Relaxed surfaces of BaSnS3 (Pnma)

Miller indices refer to the conventional cell with roughly a = 8.6 Å, b = 3.9 Å, c = 14.6 Å. A slab's termination, or an adsorbate's site, needn't be the most stable one. Unless it was free, the lattice is the bulk crystal's, which may come from another functional.

A (011) slab (12 Ba, 36 S and 12 Sn atoms), relaxed in r2SCAN:
60
Lattice="8.6084 0 0 0 15.1621 0 0 0 26.9321" pbc="T T F"
S 6.478 6.225 7.619
S 6.435 13.806 7.619
S 3.046 1.215 8.695
S 1.258 8.796 8.695
S 8.214 2.476 8.873
S 4.698 10.057 8.873
Sn 7.299 0.276 9.052
Sn 5.614 7.857 9.052
Ba 5.021 3.714 9.196
Ba 7.892 11.295 9.196
Ba 0.437 5.959 9.576
Ba 3.867 13.54 9.576
S 3.885 6.778 10.382
S 0.419 14.359 10.382
Sn 1.613 1.583 10.614
Sn 2.691 9.164 10.614
S 5.681 0.658 10.85
S 7.232 8.239 10.85
S 2.402 3.83 11.186
S 1.902 11.411 11.186
S 6.719 4.828 11.63
S 6.194 12.409 11.63
S 2.946 0.298 12.458
Sn 5.724 6.931 12.507
S 1.358 7.879 12.458
Sn 7.189 14.512 12.507
S 8.366 1.684 12.82
S 4.547 9.265 12.82
Ba 4.921 2.762 13.278
Ba 7.991 10.343 13.278
Ba 0.617 4.819 13.654
Ba 3.687 12.4 13.654
S 4.061 5.897 14.112
S 0.243 13.478 14.112
Sn 1.42 0.65 14.425
Sn 2.884 8.231 14.425
S 7.25 7.283 14.474
S 5.663 14.864 14.474
S 2.415 2.753 15.303
S 1.89 10.334 15.303
S 6.706 3.751 15.746
S 6.206 11.332 15.746
S 1.376 6.923 16.082
S 2.928 14.504 16.082
Sn 5.918 5.998 16.318
Sn 6.995 13.579 16.318
S 8.189 0.803 16.55
S 4.723 8.384 16.55
Ba 4.742 1.622 17.356
Ba 8.171 9.203 17.356
Ba 0.716 3.867 17.736
Ba 3.588 11.448 17.736
Sn 2.994 7.305 17.88
Sn 1.31 14.886 17.88
S 3.91 5.105 18.059
S 0.394 12.686 18.059
S 7.35 6.366 18.237
S 5.563 13.947 18.237
S 2.174 1.356 19.313
S 2.131 8.937 19.313

A (011) slab (12 Ba, 36 S and 12 Sn atoms), relaxed in r2SCAN:
60
Lattice="8.6084 0 0 0 15.1621 0 0 0 26.6669" pbc="T T F"
Ba 0.651 6.385 8.008
Ba 3.654 13.966 8.008
S 3.844 7.331 8.125
S 0.461 14.912 8.125
S 5.722 0.982 8.582
S 7.19 8.563 8.582
S 2.159 3.697 8.948
S 2.145 11.278 8.948
Sn 1.282 1.557 9.423
Sn 3.022 9.138 9.423
S 6.886 5.007 9.466
S 6.027 12.588 9.466
Sn 5.901 7.147 10.073
Sn 7.011 14.728 10.073
S 2.976 0.35 10.728
S 1.328 7.931 10.728
Ba 4.896 2.953 10.815
Ba 8.017 10.534 10.815
S 8.224 1.74 11.167
S 4.688 9.321 11.167
Ba 0.598 4.863 11.757
Ba 3.706 12.444 11.757
S 4.049 5.982 11.862
S 0.255 13.563 11.862
S 7.217 7.379 12.34
S 5.695 14.96 12.34
Sn 1.414 0.546 12.854
Sn 2.89 8.127 12.854
S 2.413 2.743 13.241
S 1.891 10.324 13.241
S 6.718 3.808 13.426
S 6.195 11.389 13.426
Sn 5.718 6.005 13.813
Sn 7.194 13.586 13.813
S 1.391 6.753 14.327
S 2.913 14.334 14.327
S 8.353 0.569 14.805
S 4.559 8.15 14.805
Ba 4.902 1.687 14.91
Ba 8.01 9.268 14.91
S 3.92 4.811 15.5
S 0.384 12.392 15.5
Ba 0.592 3.598 15.852
S 7.28 6.201 15.939
Ba 3.712 11.179 15.852
S 5.632 13.782 15.939
Sn 2.707 6.985 16.594
Sn 1.597 14.566 16.594
S 2.582 1.544 17.201
Sn 5.586 4.994 17.244
S 1.723 9.125 17.201
Sn 7.327 12.575 17.244
S 6.463 2.854 17.718
S 6.449 10.435 17.718
S 1.418 5.569 18.085
S 2.886 13.15 18.085
S 4.765 6.801 18.542
S 8.148 14.382 18.542
Ba 4.955 0.166 18.659
Ba 7.958 7.747 18.659

A (012) slab (12 Ba, 36 S and 12 Sn atoms), relaxed in r2SCAN:
60
Lattice="8.6084 0 0 0 16.6357 0 0 0 27.6269" pbc="T T F"
S 4.742 9.975 8.206
S 2.735 2.355 8.599
S 6.686 6.847 8.63
Ba 3.794 16.191 9.112
S 2.2 13.348 9.518
Sn 3.181 11.203 9.619
Ba 4.843 4.429 9.662
S 0.284 0.172 9.775
Sn 5.611 8.479 9.972
S 1.369 9.775 10.365
S 5.691 1.592 10.536
S 6.037 14.551 10.567
Sn 1.612 1.975 10.738
Ba 0.51 6.716 10.65
S 3.881 7.367 11.308
Ba 8.012 12.251 11.355
S 2.243 4.176 11.589
S 4.582 11.019 11.555
Sn 7.152 16.522 11.561
S 7.105 8.781 11.924
S 2.977 0.472 12.248
S 6.743 5.137 12.2
Ba 3.618 13.94 12.591
Sn 2.771 9.532 12.666
S 8.335 1.793 12.93
S 0.19 14.945 13.098
Ba 4.924 2.746 13.365
Sn 5.657 6.998 13.39
S 1.726 11.534 13.58
S 1.314 7.82 13.702
S 5.618 16.194 13.925
S 6.031 12.481 14.047
Sn 1.353 0.381 14.237
Ba 0.62 4.633 14.262
S 4.494 9.07 14.529
S 4.031 5.586 14.697
Ba 7.922 10.075 15.036
Sn 7.075 14.483 14.961
S 2.439 2.242 15.427
S 7.281 6.907 15.379
S 2.801 15.234 15.703
S 6.547 3.203 16.038
Sn 2.848 7.493 16.065
S 0.278 12.996 16.072
S 8.185 0.012 16.319
Ba 3.708 11.764 16.272
Sn 5.917 5.404 16.889
Ba 4.814 0.663 16.977
S 1.387 5.787 17.091
S 1.733 9.463 17.06
S 5.673 14.239 17.262
Sn 1.307 15.536 17.655
S 4.588 7.207 17.852
Ba 0.538 2.95 17.965
Sn 7.485 12.811 18.008
S 6.504 10.667 18.109
Ba 8.098 7.824 18.515
S 2.381 0.532 18.997
S 7.039 5.024 19.028
S 0.438 14.04 19.421

A (110) slab (12 Ba, 36 S and 12 Sn atoms), relaxed in r2SCAN:
60
Lattice="9.4723 0 0 0 14.6379 0 0 0 26.8419" pbc="T T F"
S 3.982 9.889 7.51
S 4.435 14.625 8.304
Ba 0.923 9.978 8.612
S 5.681 5.996 8.74
Sn 4.396 8.012 8.843
S 1.11 13.477 8.834
Ba 6.114 2.523 8.97
S 7.849 11.514 9.626
Sn 2.591 0.677 9.723
S 2.237 7.357 9.693
S 3.298 3.016 9.855
Ba 4.795 12.015 10.038
S 8.613 7.482 10.197
Sn 8.715 13.637 10.453
S 0.16 1.466 10.71
Ba 1.012 4.816 10.967
S 5.276 8.842 10.995
Sn 6.586 6.509 11.145
S 6.468 14.579 11.243
S 2.147 10.483 11.445
S 7.341 4.181 11.464
S 3.068 14.553 12.041
Sn 2.954 8.222 12.116
Ba 8.542 9.837 12.269
S 4.07 5.846 12.351
Ba 4.842 2.618 12.782
S 9.341 13.123 12.8
Sn 0.932 0.903 13.146
S 0.854 7.37 13.224
S 5.994 11.528 13.209
S 1.83 3.11 13.633
S 6.969 7.268 13.618
Sn 6.891 13.735 13.696
S 7.954 1.515 14.041
Ba 2.981 12.02 14.06
S 3.753 8.792 14.491
Ba 8.753 4.8 14.573
Sn 4.869 6.416 14.726
S 4.755 0.085 14.801
S 5.677 4.155 15.397
S 0.483 10.457 15.378
S 1.355 0.059 15.599
Sn 1.237 8.129 15.697
S 2.548 5.796 15.847
Ba 6.812 9.821 15.875
S 7.664 13.172 16.132
Sn 8.58 1.001 16.389
S 8.682 7.156 16.645
Ba 3.028 2.623 16.804
S 4.525 11.622 16.987
S 5.587 7.281 17.149
Sn 5.232 13.961 17.119
S 9.446 3.124 17.216
Ba 1.709 12.115 17.872
S 6.713 1.161 18.008
Sn 3.428 6.625 17.999
S 2.142 8.642 18.102
Ba 6.9 4.66 18.229
S 3.388 0.013 18.538
S 3.842 4.748 19.332

A (111) slab (12 Ba, 36 S and 12 Sn atoms), relaxed in r2SCAN:
60
Lattice="9.4723 0 0 1.649 15.0721 0 0 0 25.6759" pbc="T T F"
S 4.667 0.814 7.933
S 9.905 8.346 7.857
S 1.051 0.045 8.022
Ba 2.359 6.013 8.117
S 9.52 12.846 8.244
S 6.574 9.134 8.516
S 8.976 4.951 8.658
Ba 6.554 12.95 8.977
Sn 8.119 7.221 9.056
Sn 2.74 1.225 9.294
Ba 6.585 3.008 9.378
Sn 10.385 14.557 9.672
S 3.994 11.087 9.833
S 3.301 3.506 9.932
S 5.698 6.189 9.853
Ba 10.368 10.47 10.129
Sn 4.804 8.833 10.167
S 2.6 7.71 10.732
S 6.402 0.018 10.832
S 9.428 1.752 10.768
S 4.641 15.051 11.438
S 8.603 7.461 11.485
Ba 0.895 4.669 11.674
S 1.569 13.368 11.742
S 7.702 11.615 11.76
Sn 6.452 6.267 12.307
S 7.325 4.013 12.355
S 5.474 8.706 12.56
Ba 4.662 12.074 12.737
Sn 0.839 0.59 12.832
Sn 8.633 13.626 12.844
Ba 4.811 2.143 12.939
S 3.998 5.51 13.116
S 2.148 10.203 13.321
Sn 3.021 7.95 13.369
S 7.903 0.848 13.934
S 1.77 2.602 13.916
Ba 8.578 9.547 14.002
S 0.869 6.755 14.191
S 6.48 14.237 14.237
S 3.071 14.198 14.844
S 6.872 6.507 14.944
S 9.517 12.465 14.908
Ba 8.577 3.746 15.547
Sn 4.668 5.383 15.509
S 6.172 10.71 15.744
S 5.478 3.129 15.843
S 3.774 8.027 15.823
Sn 10.208 14.731 16.004
Ba 2.887 11.209 16.298
Sn 6.732 12.992 16.382
Sn 1.353 6.995 16.62
Ba 2.918 1.266 16.699
S 9.968 9.266 17.018
S 2.898 5.082 17.16
S 9.424 1.37 17.432
Ba 7.113 8.203 17.559
S 4.805 13.402 17.743
S 8.421 14.172 17.654
S 9.039 5.871 17.819
